Relaxed surfaces of RuSbAs (Pmn21)

Miller indices refer to the conventional cell with roughly a = 3.1 Å, b = 5.7 Å, c = 6.4 Å. A slab's termination, or an adsorbate's site, needn't be the most stable one. Unless it was free, the lattice is the bulk crystal's, which may come from another functional.

A (110) slab (6 As, 6 Ru and 6 Sb atoms), relaxed in RPBE:
18
Lattice="6.5353 0 0 0 6.5829 0 0 0 20.9703" pbc="T T F"
Sb 5.679 0.341 7.239
As 4.294 3.673 7.379
Ru 6.469 2.801 7.838
Ru 3.369 5.87 7.903
Sb 2.416 1.756 8.028
As 0.989 5.02 8.098
As 4.29 5.248 10.017
Sb 5.689 1.87 10.104
Ru 0.027 4.419 10.401
Ru 3.295 0.852 10.57
Sb 2.422 3.402 10.866
As 1.022 0.023 10.953
As 4.256 0.252 12.872
Sb 5.684 3.516 12.942
Ru 3.201 2.471 13.132
Ru 0.102 5.985 13.068
As 1.026 1.599 13.592
Sb 2.411 4.931 13.731

A (110) slab with H added as an adsorbate (6 As, 1 H, 6 Ru and 6 Sb atoms), relaxed in RPBE with the first 9 atoms held:
19
Lattice="6.5353 0 0 0 6.5829 0 0 0 20.9703" pbc="T T F"
Sb 5.679 0.341 5.989
As 4.294 3.673 6.129
Ru 6.469 2.801 6.588
Ru 3.369 5.87 6.653
Sb 2.416 1.756 6.778
As 0.989 5.02 6.848
As 4.29 5.248 8.767
Sb 5.689 1.87 8.854
Ru 0.027 4.419 9.151
Ru 3.295 0.869 9.337
Sb 2.424 3.411 9.583
As 1.02 0.031 9.69
As 4.298 0.247 11.678
Sb 5.727 3.498 11.69
Ru 0.129 5.981 11.824
Ru 3.27 2.434 11.965
As 1.066 1.572 12.331
Sb 2.437 4.914 12.368
H 3.79 2.277 13.505

A (110) slab with H added as an adsorbate (6 As, 1 H, 6 Ru and 6 Sb atoms), relaxed in RPBE with the first 9 atoms held:
19
Lattice="6.5353 0 0 0 6.5829 0 0 0 20.9703" pbc="T T F"
Sb 5.679 0.341 5.989
As 4.294 3.673 6.129
Ru 6.469 2.801 6.588
Ru 3.369 5.87 6.653
Sb 2.416 1.756 6.778
As 0.989 5.02 6.848
As 4.29 5.248 8.767
Sb 5.689 1.87 8.854
Ru 0.027 4.419 9.151
Ru 3.283 0.854 9.321
Sb 2.431 3.406 9.63
As 1.02 0.015 9.708
As 4.229 0.296 11.635
Sb 5.684 3.553 11.647
Ru 0.086 6.015 11.801
Ru 3.24 2.548 11.887
As 0.981 1.686 12.497
Sb 2.412 4.986 12.517
H 0.665 1.829 14.004
